Relaxed structures from a DFT study of O on N's site at the inversion domain boundary of the type IDB* on (10-10) in InN (P63mc)

They can include metastable forms and reference structures, such as a clean host or a free molecule. Learned potentials proposed many of the starting structures, and made any amorphous part.

A guest at one site (In144N143O, charge +1), relaxed in r2SCAN:
288
Lattice="10.6427 0 0 0 11.4441 0 0 0 36.9844" pbc="T T T"
In 0 0.017 0.957
In 3.549 0.017 0.957
In 7.096 0.018 0.962
N 0 3.569 0.966
N 3.549 3.569 0.966
N 7.096 3.57 0.968
In 0 5.74 0.957
In 3.549 5.74 0.957
In 7.096 5.741 0.959
N 0 9.291 0.968
N 3.549 9.291 0.968
N 7.096 9.292 0.971
N 1.774 0.708 1.99
N 5.32 0.708 1.996
N 8.872 0.708 1.996
In 1.774 2.879 1.975
In 5.322 2.879 1.98
In 8.87 2.879 1.979
N 1.774 6.428 1.99
N 5.321 6.43 1.991
N 8.87 6.43 1.992
In 1.774 8.597 1.977
In 5.321 8.599 1.983
In 8.87 8.599 1.983
In 1.774 0.007 4.02
In 5.325 0.016 4.032
In 8.867 0.016 4.032
N 1.774 3.569 4.035
N 5.322 3.566 4.041
N 8.87 3.566 4.041
In 1.774 5.741 4.03
In 5.324 5.739 4.031
In 8.867 5.739 4.031
N 1.774 9.284 4.039
N 5.319 9.291 4.045
N 8.872 9.291 4.045
In 0.003 2.877 5.039
In 3.546 2.877 5.039
In 7.096 2.872 5.049
In 0.002 8.588 5.048
In 3.547 8.588 5.047
N 0.014 0.707 5.069
N 3.535 0.707 5.069
N 7.096 0.703 5.07
N 0 6.422 5.065
N 3.548 6.422 5.065
N 7.096 6.426 5.062
In 7.096 8.593 5.051
In 3.598 0 7.082
In 7.096 0.015 7.119
In 10.594 0 7.083
N 0.002 3.55 7.107
N 3.546 3.55 7.107
N 7.095 3.573 7.104
In 3.555 5.733 7.111
In 7.096 5.741 7.113
In 10.636 5.734 7.111
N 0.014 9.303 7.114
N 3.535 9.303 7.114
N 7.096 9.297 7.108
O 1.775 0.694 8.104
N 5.313 0.695 8.118
N 8.879 0.695 8.118
In 5.33 2.906 8.113
In 8.861 2.905 8.113
In 1.774 2.989 8.126
N 1.774 6.38 8.115
N 5.32 6.409 8.109
N 8.871 6.409 8.109
In 1.774 8.587 8.107
In 5.324 8.615 8.11
In 8.868 8.615 8.11
N 1.774 2.856 10.248
In 1.774 0.693 10.338
In 5.33 0.671 10.282
In 8.86 0.671 10.282
N 5.324 2.874 10.266
N 8.866 2.874 10.266
In 1.774 6.393 10.283
In 5.322 6.389 10.275
In 8.868 6.389 10.275
N 1.774 8.599 10.261
N 5.321 8.595 10.265
N 8.869 8.595 10.265
In 3.558 3.551 11.267
In 7.095 3.553 11.27
In 10.632 3.551 11.267
N 0.002 5.709 11.27
N 3.546 5.709 11.27
N 7.095 5.715 11.271
In 3.549 9.26 11.262
In 7.095 9.264 11.266
In 10.641 9.26 11.262
N 0 11.431 11.255
N 3.548 11.431 11.255
N 7.095 11.431 11.273
In 3.55 0.688 13.333
In 7.095 0.692 13.332
In 10.64 0.688 13.333
N 0.003 2.854 13.307
N 3.544 2.854 13.307
N 7.095 2.858 13.314
In -0.001 6.413 13.331
In 3.547 6.413 13.331
In 7.095 6.413 13.33
N 0 8.581 13.311
N 3.547 8.581 13.311
N 7.095 8.58 13.314
In 1.773 3.546 14.344
In 5.32 3.545 14.343
In 8.869 3.545 14.343
N 1.773 5.716 14.336
N 5.32 5.716 14.336
N 8.869 5.716 14.336
In 1.773 9.265 14.343
In 5.322 9.264 14.344
In 8.868 9.264 14.344
N 1.773 11.437 14.331
N 5.32 11.436 14.334
N 8.869 11.436 14.334
In 1.773 0.684 16.394
In 5.32 0.684 16.394
In 8.869 0.684 16.394
N 1.773 2.854 16.383
N 5.32 2.854 16.383
N 8.87 2.854 16.383
In 1.773 6.407 16.396
In 5.321 6.406 16.395
In 8.869 6.406 16.395
N 1.773 8.577 16.384
N 5.32 8.577 16.385
N 8.869 8.577 16.385
In 0 3.545 17.416
In 3.547 3.545 17.416
In 7.095 3.544 17.414
N 0 5.715 17.409
N 3.547 5.715 17.409
N 7.095 5.715 17.408
In 0 9.266 17.416
In 3.547 9.266 17.416
In 7.095 9.266 17.416
N 0 11.437 17.407
N 3.546 11.437 17.407
N 7.095 11.437 17.406
In 0 0.684 19.463
In 3.547 0.684 19.463
In 7.094 0.684 19.463
N 0 2.854 19.457
N 3.547 2.854 19.457
N 7.095 2.854 19.456
In -0.001 6.406 19.464
In 3.547 6.406 19.464
In 7.094 6.406 19.464
N 0 8.577 19.458
N 3.547 8.577 19.458
N 7.095 8.577 19.457
In 1.773 3.546 20.485
In 5.321 3.546 20.484
In 8.868 3.546 20.484
N 1.773 5.716 20.481
N 5.321 5.716 20.481
N 8.868 5.716 20.481
In 1.773 9.268 20.486
In 5.321 9.268 20.485
In 8.868 9.268 20.485
N 1.773 11.438 20.481
N 5.321 11.438 20.48
N 8.868 11.438 20.48
In 1.773 0.686 22.535
In 5.321 0.685 22.534
In 8.868 0.685 22.534
N 1.773 2.856 22.53
N 5.321 2.856 22.529
N 8.868 2.856 22.529
In 1.773 6.408 22.535
In 5.321 6.408 22.535
In 8.868 6.408 22.535
N 1.773 8.579 22.53
N 5.321 8.579 22.53
N 8.868 8.579 22.53
In -0.001 3.553 23.549
In 3.547 3.553 23.548
In 7.095 3.553 23.548
In -0.001 9.275 23.549
In 3.547 9.275 23.549
In 7.095 9.275 23.549
N -0.001 5.72 23.553
N 3.547 5.72 23.553
N 7.095 5.72 23.553
N -0.001 11.442 23.553
N 3.547 11.442 23.553
N 7.095 11.442 23.552
In 0 0.688 25.61
In 3.547 0.688 25.61
In 7.095 0.688 25.61
N 0 2.853 25.597
N 3.547 2.853 25.597
N 7.095 2.853 25.597
In 0 6.41 25.611
In 3.547 6.41 25.611
In 7.095 6.41 25.61
N 0 8.575 25.597
N 3.547 8.575 25.597
N 7.095 8.575 25.597
N 1.773 0.014 26.601
N 5.321 0.014 26.6
N 8.868 0.014 26.6
In 1.773 3.53 26.597
In 5.321 3.53 26.597
In 8.869 3.53 26.597
N 1.773 5.736 26.6
N 5.321 5.736 26.6
N 8.868 5.736 26.6
In 1.773 9.252 26.598
In 5.321 9.252 26.597
In 8.869 9.252 26.597
In 1.774 0.039 28.761
In 5.321 0.039 28.761
In 8.869 0.039 28.761
N 1.774 3.554 28.759
N 5.321 3.554 28.759
N 8.869 3.554 28.759
In 1.774 5.761 28.76
In 5.321 5.761 28.76
In 8.869 5.761 28.76
N 1.774 9.276 28.759
N 5.321 9.276 28.759
N 8.869 9.276 28.759
In 0 2.88 29.747
In 3.548 2.88 29.747
In 7.095 2.88 29.747
In 0 8.602 29.748
In 3.548 8.602 29.748
In 7.095 8.602 29.747
N 0 0.715 29.763
N 3.548 0.715 29.763
N 7.095 0.715 29.763
N 0 6.437 29.762
N 3.548 6.437 29.762
N 7.095 6.437 29.762
In 0 0.013 31.809
In 3.548 0.013 31.809
In 7.095 0.013 31.809
N 0 3.568 31.807
N 3.548 3.568 31.807
N 7.095 3.568 31.806
In 0 5.736 31.809
In 3.548 5.736 31.809
In 7.095 5.736 31.809
N 0 9.29 31.807
N 3.548 9.29 31.807
N 7.095 9.29 31.807
N 1.774 0.709 32.83
N 5.322 0.709 32.831
N 8.869 0.709 32.831
In 1.774 2.88 32.822
In 5.322 2.881 32.823
In 8.869 2.881 32.823
N 1.774 6.432 32.829
N 5.322 6.432 32.83
N 8.869 6.432 32.83
In 1.774 8.602 32.823
In 5.322 8.603 32.824
In 8.869 8.603 32.824
In 1.774 0.018 34.873
In 5.323 0.018 34.874
In 8.869 0.018 34.874
N 1.774 3.57 34.878
N 5.322 3.57 34.879
N 8.869 3.57 34.879
In 1.774 5.74 34.872
In 5.322 5.741 34.873
In 8.869 5.741 34.873
N 1.774 9.292 34.88
N 5.322 9.292 34.88
N 8.869 9.292 34.88
N 0 0.71 35.903
N 3.548 0.71 35.903
N 7.096 0.709 35.907
In 0 2.88 35.893
In 3.548 2.88 35.893
In 7.096 2.88 35.895
N 0 6.431 35.902
N 3.548 6.431 35.902
N 7.095 6.432 35.903
In 0 8.602 35.894
In 3.548 8.602 35.894
In 7.096 8.602 35.897

A guest at one site (In144N143O, charge +1), relaxed in r2SCAN:
288
Lattice="10.6427 0 0 0 11.4441 0 0 0 36.9844" pbc="T T T"
In 0 0.012 0.959
In 3.547 0.012 0.959
In 7.095 0.012 0.959
N 0 3.564 0.972
N 3.547 3.566 0.969
N 7.096 3.566 0.969
In 0 5.735 0.956
In 3.548 5.737 0.956
In 7.094 5.737 0.956
N 0 9.286 0.966
N 3.547 9.286 0.967
N 7.096 9.286 0.967
N 1.772 0.702 1.996
N 5.321 0.702 1.991
N 8.87 0.702 1.996
In 1.776 2.87 1.975
In 5.321 2.87 1.976
In 8.866 2.87 1.975
N 1.773 6.422 1.991
N 5.321 6.424 1.989
N 8.87 6.422 1.991
In 1.774 8.593 1.977
In 5.321 8.594 1.979
In 8.869 8.593 1.977
In 1.778 0.001 4.033
In 5.321 0.006 4.03
In 8.865 0.001 4.033
N 5.321 3.564 4.034
In 1.783 5.738 4.028
In 5.321 5.737 4.029
In 8.86 5.738 4.028
N 1.77 9.277 4.039
N 5.321 9.282 4.038
N 8.873 9.277 4.039
N 1.774 3.564 4.051
N 8.868 3.564 4.051
In 0 2.838 4.978
In 3.556 2.854 5.038
In 7.087 2.854 5.038
In 0 8.582 5.047
In 3.549 8.591 5.049
In 7.094 8.591 5.049
N 0 0.699 5.075
N 3.547 0.692 5.062
N 7.096 0.692 5.062
N 0 6.397 5.065
N 3.549 6.423 5.06
N 7.094 6.423 5.06
In 3.547 0.007 7.115
In 7.095 0.007 7.115
O 0 3.563 7.103
N 3.544 3.578 7.085
N 7.098 3.578 7.085
In 3.558 5.746 7.11
In 7.085 5.746 7.11
In 0 5.801 7.118
N 0 9.271 7.108
N 3.542 9.286 7.107
N 7.1 9.286 7.107
In 0 11.437 7.122
N 1.765 0.709 8.101
N 5.321 0.691 8.104
N 8.878 0.709 8.101
In 1.834 2.889 8.129
In 5.321 2.895 8.101
In 8.809 2.889 8.129
N 1.773 6.37 8.121
N 5.321 6.412 8.114
N 8.87 6.37 8.121
In 1.778 8.604 8.113
In 5.321 8.622 8.111
In 8.864 8.604 8.113
In 1.769 0.669 10.278
In 5.321 0.669 10.272
In 8.873 0.669 10.278
N 1.764 2.887 10.26
N 5.321 2.879 10.255
N 8.878 2.887 10.26
In 1.775 6.389 10.294
In 5.321 6.397 10.281
In 8.868 6.389 10.294
N 1.775 8.592 10.263
N 5.321 8.603 10.265
N 8.868 8.592 10.263
In 0 3.56 11.279
In 3.553 3.555 11.266
In 7.09 3.555 11.266
N 0 5.718 11.281
N 3.551 5.716 11.274
N 7.092 5.716 11.274
In 0 9.268 11.263
In 3.548 9.274 11.264
In 7.095 9.274 11.264
N 0 11.435 11.268
N 3.544 11.442 11.264
N 7.098 11.442 11.264
In 0 0.692 13.332
In 3.547 0.695 13.327
In 7.095 0.695 13.327
N 0 2.86 13.314
N 3.546 2.862 13.308
N 7.096 2.862 13.308
In 0 6.422 13.34
In 3.548 6.42 13.334
In 7.094 6.42 13.334
N 0 8.588 13.312
N 3.547 8.587 13.311
N 7.095 8.587 13.311
N 1.774 0 14.336
N 5.321 0 14.333
N 8.868 0 14.336
In 1.775 3.551 14.345
In 5.321 3.55 14.341
In 8.868 3.551 14.345
N 1.775 5.721 14.339
N 5.321 5.721 14.339
N 8.867 5.721 14.339
In 1.774 9.273 14.344
In 5.321 9.273 14.343
In 8.868 9.273 14.344
In 1.774 0.69 16.394
In 5.321 0.689 16.393
In 8.868 0.69 16.394
N 1.774 2.86 16.385
N 5.321 2.86 16.382
N 8.868 2.86 16.385
In 1.774 6.412 16.397
In 5.321 6.412 16.396
In 8.868 6.412 16.397
N 1.773 8.582 16.385
N 5.321 8.582 16.384
N 8.869 8.582 16.385
In 0 3.55 17.416
In 3.548 3.55 17.415
In 7.094 3.55 17.415
N 0 5.72 17.41
N 3.548 5.72 17.41
N 7.094 5.72 17.41
In 0 9.272 17.416
In 3.547 9.272 17.415
In 7.095 9.272 17.415
N 0 11.442 17.408
N 3.548 11.442 17.408
N 7.094 11.442 17.408
In 0 0.689 19.463
In 3.547 0.688 19.463
In 7.095 0.688 19.463
N 0 2.859 19.458
N 3.547 2.859 19.457
N 7.095 2.859 19.457
In 0 6.411 19.465
In 3.547 6.411 19.465
In 7.095 6.411 19.465
N 0 8.581 19.458
N 3.547 8.581 19.458
N 7.095 8.581 19.458
In 1.774 3.55 20.485
In 5.321 3.551 20.485
In 8.868 3.55 20.485
N 1.773 5.721 20.482
N 5.321 5.721 20.482
N 8.869 5.721 20.482
In 1.773 9.273 20.485
In 5.321 9.273 20.485
In 8.868 9.273 20.485
N 1.774 11.443 20.481
N 5.321 11.443 20.481
N 8.868 11.443 20.481
In 1.773 0.689 22.534
In 5.321 0.689 22.535
In 8.869 0.689 22.534
N 1.774 2.86 22.53
N 5.321 2.86 22.531
N 8.869 2.86 22.53
In 1.773 6.411 22.535
In 5.321 6.411 22.535
In 8.869 6.411 22.535
N 1.773 8.582 22.53
N 5.321 8.582 22.531
N 8.869 8.582 22.53
In 0 3.557 23.548
In 3.547 3.557 23.548
In 7.095 3.557 23.548
In 0 9.279 23.548
In 3.547 9.279 23.548
In 7.095 9.279 23.548
N 0 0.002 23.554
N 3.547 0.002 23.554
N 7.095 0.002 23.554
N 0 5.724 23.554
N 3.547 5.724 23.554
N 7.095 5.724 23.554
In 0 0.691 25.61
In 3.547 0.691 25.61
In 7.095 0.691 25.61
N 0 2.856 25.598
N 3.547 2.856 25.598
N 7.095 2.856 25.598
In 0 6.413 25.611
In 3.547 6.413 25.611
In 7.095 6.413 25.611
N 0 8.578 25.598
N 3.547 8.578 25.598
N 7.095 8.578 25.598
N 1.773 0.017 26.602
N 5.321 0.017 26.602
N 8.869 0.017 26.602
In 1.774 3.532 26.597
In 5.321 3.532 26.597
In 8.869 3.532 26.597
N 1.773 5.739 26.602
N 5.321 5.739 26.602
N 8.869 5.739 26.602
In 1.774 9.255 26.597
In 5.321 9.255 26.597
In 8.869 9.255 26.597
In 1.774 0.04 28.761
In 5.321 0.04 28.761
In 8.869 0.04 28.761
N 1.774 3.556 28.76
N 5.321 3.556 28.76
N 8.869 3.556 28.76
In 1.774 5.762 28.76
In 5.321 5.762 28.76
In 8.869 5.762 28.76
N 1.774 9.278 28.759
N 5.321 9.278 28.759
N 8.869 9.278 28.759
In 0 2.88 29.747
In 3.547 2.881 29.747
In 7.095 2.881 29.747
In 0 8.603 29.746
In 3.547 8.603 29.746
In 7.095 8.603 29.746
N 0 0.716 29.764
N 3.547 0.716 29.764
N 7.095 0.716 29.764
N 0 6.438 29.763
N 3.547 6.438 29.764
N 7.095 6.438 29.764
In 0 0.013 31.809
In 3.547 0.013 31.809
In 7.095 0.013 31.809
N 0 3.568 31.808
N 3.547 3.568 31.809
N 7.095 3.568 31.809
In 0 5.735 31.808
In 3.547 5.735 31.808
In 7.095 5.735 31.808
N 0 9.29 31.807
N 3.548 9.29 31.807
N 7.095 9.29 31.807
N 1.773 0.708 32.831
N 5.321 0.708 32.832
N 8.869 0.708 32.831
In 1.773 2.879 32.823
In 5.321 2.879 32.823
In 8.869 2.879 32.823
N 1.773 6.43 32.83
N 5.321 6.43 32.83
N 8.869 6.43 32.83
In 1.774 8.601 32.822
In 5.321 8.601 32.822
In 8.869 8.601 32.822
In 1.773 0.015 34.873
In 5.321 0.016 34.874
In 8.869 0.015 34.873
N 1.773 3.568 34.881
N 5.321 3.568 34.882
N 8.869 3.568 34.881
In 1.774 5.738 34.871
In 5.321 5.738 34.872
In 8.869 5.738 34.871
N 1.774 9.289 34.879
N 5.321 9.29 34.88
N 8.869 9.289 34.879
N 0 0.706 35.905
N 3.547 0.706 35.905
N 7.096 0.706 35.905
In 0 2.876 35.894
In 3.547 2.876 35.893
In 7.096 2.876 35.893
N 0 6.427 35.903
N 3.547 6.428 35.902
N 7.095 6.428 35.902
In 0 8.598 35.892
In 3.547 8.599 35.893
In 7.095 8.599 35.893

A guest at one site (In144N143O, charge +1), relaxed in r2SCAN:
288
Lattice="10.6427 0 0 0 11.4441 0 0 0 36.9844" pbc="T T T"
In 0 11.44 0.948
In 3.55 0.006 0.957
In 7.093 0.006 0.957
N 0 3.558 0.962
N 3.548 3.556 0.966
N 7.094 3.556 0.966
In 0 5.729 0.955
In 3.55 5.729 0.956
In 7.093 5.729 0.956
N 0 9.273 0.967
N 3.545 9.281 0.971
N 7.098 9.281 0.971
N 1.761 0.697 1.999
N 5.321 0.694 1.997
N 8.882 0.697 1.999
In 1.773 2.87 1.97
In 5.321 2.866 1.981
In 8.869 2.87 1.97
N 1.774 6.411 1.993
N 5.321 6.417 1.99
N 8.868 6.411 1.993
In 1.772 8.58 1.979
In 5.321 8.587 1.983
In 8.87 8.58 1.979
In 5.321 0.004 4.04
N 1.773 3.531 4.036
N 8.869 3.531 4.036
N 5.321 3.555 4.036
In 1.779 5.722 4.034
In 5.321 5.729 4.034
In 8.863 5.722 4.034
N 1.764 9.284 4.044
N 5.321 9.28 4.04
N 8.879 9.284 4.044
In 1.83 11.429 4.006
In 8.812 11.429 4.007
O 0 0.695 5.06
N 3.539 0.698 5.072
N 7.103 0.698 5.072
In 0 2.933 5.055
In 3.556 2.868 5.061
In 7.086 2.868 5.062
N 0 6.396 5.061
N 3.545 6.412 5.059
N 7.097 6.412 5.059
In 0 8.561 5.054
In 3.55 8.578 5.057
In 7.092 8.578 5.058
In 3.555 0.002 7.131
In 7.087 0.002 7.131
N 0 3.547 7.1
N 3.55 3.571 7.102
N 7.092 3.571 7.102
In 0 5.728 7.128
In 3.55 5.737 7.123
In 7.092 5.737 7.123
N 0 9.295 7.09
N 3.547 9.286 7.101
N 7.096 9.286 7.101
In 0 11.433 7.197
N 1.776 0.7 8.093
N 5.321 0.693 8.11
N 8.867 0.699 8.093
In 1.784 2.908 8.115
In 5.321 2.902 8.115
In 8.858 2.907 8.116
N 1.771 6.402 8.11
N 5.321 6.41 8.111
N 8.871 6.402 8.11
In 1.778 8.607 8.109
In 5.321 8.614 8.113
In 8.865 8.607 8.109
In 1.775 0.678 10.281
In 5.321 0.675 10.281
In 8.867 0.678 10.281
N 1.774 2.88 10.263
N 5.321 2.88 10.266
N 8.868 2.88 10.263
In 1.774 6.395 10.282
In 5.321 6.395 10.281
In 8.869 6.395 10.282
N 1.773 8.602 10.26
N 5.321 8.602 10.265
N 8.87 8.602 10.26
In 0 3.555 11.266
In 3.549 3.556 11.267
In 7.094 3.556 11.267
N 0 5.717 11.271
N 3.547 5.719 11.271
N 7.095 5.719 11.271
In 0 9.274 11.263
In 3.547 9.275 11.263
In 7.096 9.275 11.263
N 0 11.441 11.262
N 3.546 11.441 11.266
N 7.097 11.44 11.266
In 0 0.697 13.327
In 3.547 0.698 13.328
In 7.096 0.698 13.328
N 0 2.864 13.311
N 3.547 2.865 13.312
N 7.096 2.865 13.313
In 0 6.421 13.33
In 3.547 6.421 13.33
In 7.095 6.421 13.33
N 0 8.588 13.31
N 3.547 8.588 13.311
N 7.096 8.588 13.311
N 1.773 0.002 14.334
N 5.321 0.002 14.334
N 8.869 0.002 14.334
In 1.773 3.553 14.342
In 5.321 3.553 14.342
In 8.869 3.553 14.342
N 1.774 5.724 14.337
N 5.321 5.724 14.337
N 8.869 5.724 14.337
In 1.774 9.275 14.341
In 5.321 9.275 14.34
In 8.869 9.275 14.341
In 1.773 0.693 16.392
In 5.321 0.693 16.391
In 8.869 0.693 16.392
N 1.774 2.863 16.384
N 5.321 2.863 16.384
N 8.869 2.863 16.384
In 1.774 6.415 16.393
In 5.321 6.415 16.393
In 8.869 6.415 16.393
N 1.774 8.585 16.384
N 5.321 8.585 16.384
N 8.869 8.585 16.384
N 0 0.001 17.408
N 3.547 0.001 17.407
N 7.095 0.001 17.407
In 0 3.553 17.413
In 3.547 3.553 17.413
In 7.095 3.553 17.413
N 0 5.723 17.409
N 3.548 5.723 17.409
N 7.095 5.723 17.409
In 0 9.275 17.413
In 3.548 9.275 17.413
In 7.095 9.275 17.413
In 0 0.692 19.461
In 3.548 0.692 19.461
In 7.095 0.692 19.461
N 0 2.862 19.457
N 3.547 2.862 19.457
N 7.095 2.862 19.457
In 0 6.414 19.462
In 3.548 6.414 19.462
In 7.095 6.414 19.462
N 0 8.585 19.457
N 3.548 8.585 19.457
N 7.095 8.585 19.457
N 1.774 0.002 20.48
N 5.321 0.002 20.48
N 8.869 0.002 20.48
In 1.774 3.554 20.482
In 5.321 3.554 20.482
In 8.869 3.554 20.482
N 1.774 5.724 20.481
N 5.321 5.724 20.481
N 8.869 5.724 20.481
In 1.774 9.276 20.482
In 5.321 9.276 20.482
In 8.869 9.276 20.482
In 1.774 0.692 22.532
In 5.321 0.692 22.532
In 8.869 0.692 22.532
N 1.774 2.863 22.529
N 5.321 2.863 22.529
N 8.869 2.863 22.529
In 1.774 6.415 22.532
In 5.321 6.415 22.532
In 8.869 6.415 22.532
N 1.774 8.586 22.53
N 5.321 8.586 22.529
N 8.869 8.586 22.53
In 0 3.56 23.545
In 3.548 3.56 23.545
In 7.095 3.56 23.545
In 0 9.282 23.546
In 3.548 9.282 23.545
In 7.095 9.282 23.545
N 0 0.005 23.553
N 3.548 0.005 23.553
N 7.095 0.005 23.553
N 0 5.727 23.553
N 3.548 5.727 23.553
N 7.095 5.727 23.553
In 0 0.694 25.608
In 3.548 0.694 25.608
In 7.095 0.694 25.608
N 0 2.858 25.596
N 3.547 2.858 25.596
N 7.095 2.858 25.596
In 0 6.416 25.608
In 3.547 6.416 25.608
In 7.095 6.416 25.608
N 0 8.581 25.597
N 3.547 8.581 25.596
N 7.095 8.581 25.596
N 1.774 0.02 26.601
N 5.321 0.02 26.601
N 8.869 0.02 26.601
In 1.774 3.535 26.593
In 5.321 3.535 26.593
In 8.869 3.535 26.593
N 1.774 5.742 26.6
N 5.321 5.742 26.6
N 8.869 5.742 26.6
In 1.774 9.257 26.594
In 5.321 9.257 26.594
In 8.869 9.257 26.594
In 1.774 0.041 28.758
In 5.321 0.041 28.758
In 8.869 0.041 28.758
N 1.774 3.556 28.758
N 5.321 3.557 28.757
N 8.869 3.556 28.758
In 1.774 5.763 28.757
In 5.321 5.763 28.757
In 8.869 5.763 28.757
N 1.774 9.279 28.759
N 5.321 9.279 28.758
N 8.869 9.279 28.759
In 0 2.881 29.742
In 3.548 2.881 29.742
In 7.095 2.881 29.742
In 0 8.603 29.743
In 3.548 8.603 29.744
In 7.095 8.603 29.744
N 0 0.716 29.763
N 3.548 0.716 29.764
N 7.095 0.716 29.764
N 0 6.438 29.763
N 3.548 6.438 29.763
N 7.095 6.438 29.763
In 0 0.01 31.806
In 3.548 0.011 31.807
In 7.094 0.011 31.807
N 0 3.566 31.806
N 3.548 3.566 31.806
N 7.095 3.566 31.806
In 0 5.733 31.805
In 3.548 5.733 31.805
In 7.095 5.733 31.805
N 0 9.288 31.807
N 3.548 9.288 31.807
N 7.094 9.288 31.807
N 1.774 0.705 32.83
N 5.321 0.705 32.834
N 8.869 0.705 32.83
In 1.774 2.876 32.817
In 5.321 2.876 32.819
In 8.868 2.876 32.817
N 1.774 6.427 32.829
N 5.321 6.427 32.83
N 8.869 6.427 32.829
In 1.774 8.598 32.819
In 5.321 8.598 32.821
In 8.868 8.598 32.819
In 1.774 0.009 34.869
In 5.321 0.01 34.873
In 8.869 0.009 34.869
N 1.774 3.562 34.877
N 5.321 3.563 34.878
N 8.868 3.562 34.877
In 1.774 5.732 34.869
In 5.321 5.734 34.87
In 8.868 5.732 34.869
N 1.774 9.284 34.879
N 5.321 9.285 34.882
N 8.868 9.284 34.879
N 0 0.7 35.903
N 3.545 0.701 35.907
N 7.097 0.701 35.907
In 0 2.871 35.887
In 3.548 2.872 35.89
In 7.095 2.872 35.89
N 0 6.42 35.902
N 3.547 6.422 35.903
N 7.095 6.422 35.903
In 0 8.59 35.888
In 3.547 8.592 35.894
In 7.096 8.592 35.894
